Relaxed crystal structures

Co3Rh (P-6m2), relaxed in r2SCAN:
{"group": "P-6m2", "cell": {"a": 2.574, "c": 8.148}, "sites": [["Co", "1a", 0, 0, 0], ["Co", "2h", "1/3", "2/3", 0.2395], ["Rh", "1b", 0, 0, 0.5]]}

RhIr3 (P-6m2), relaxed in r2SCAN:
{"group": "P-6m2", "cell": {"a": 2.722, "c": 8.81}, "sites": [["Ir", "1a", 0, 0, 0], ["Ir", "2h", "1/3", "2/3", 0.2504], ["Rh", "1b", 0, 0, 0.5]]}

Co3Ir (P-6m2), relaxed in r2SCAN:
{"group": "P-6m2", "cell": {"a": 2.603, "c": 8.131}, "sites": [["Co", "1a", 0, 0, 0], ["Co", "2h", "1/3", "2/3", 0.2384], ["Ir", "1b", 0, 0, 0.5]]}

PaSc3 (P-6m2), relaxed in r2SCAN:
{"group": "P-6m2", "cell": {"a": 3.235, "c": 10.784}, "sites": [["Pa", "1a", 0, 0, 0], ["Sc", "1b", 0, 0, 0.5], ["Sc", "2h", "1/3", "2/3", 0.2499]]}

PaSc3 (P63/mmc), no spin, relaxed in r2SCAN:
{"group": "P6_3/mmc", "cell": {"a": 6.551, "c": 5.325}, "sites": [["Sc", "6h", 0.8335, 0.667, 0.25], ["Pa", "2c", "1/3", "2/3", 0.25]]}
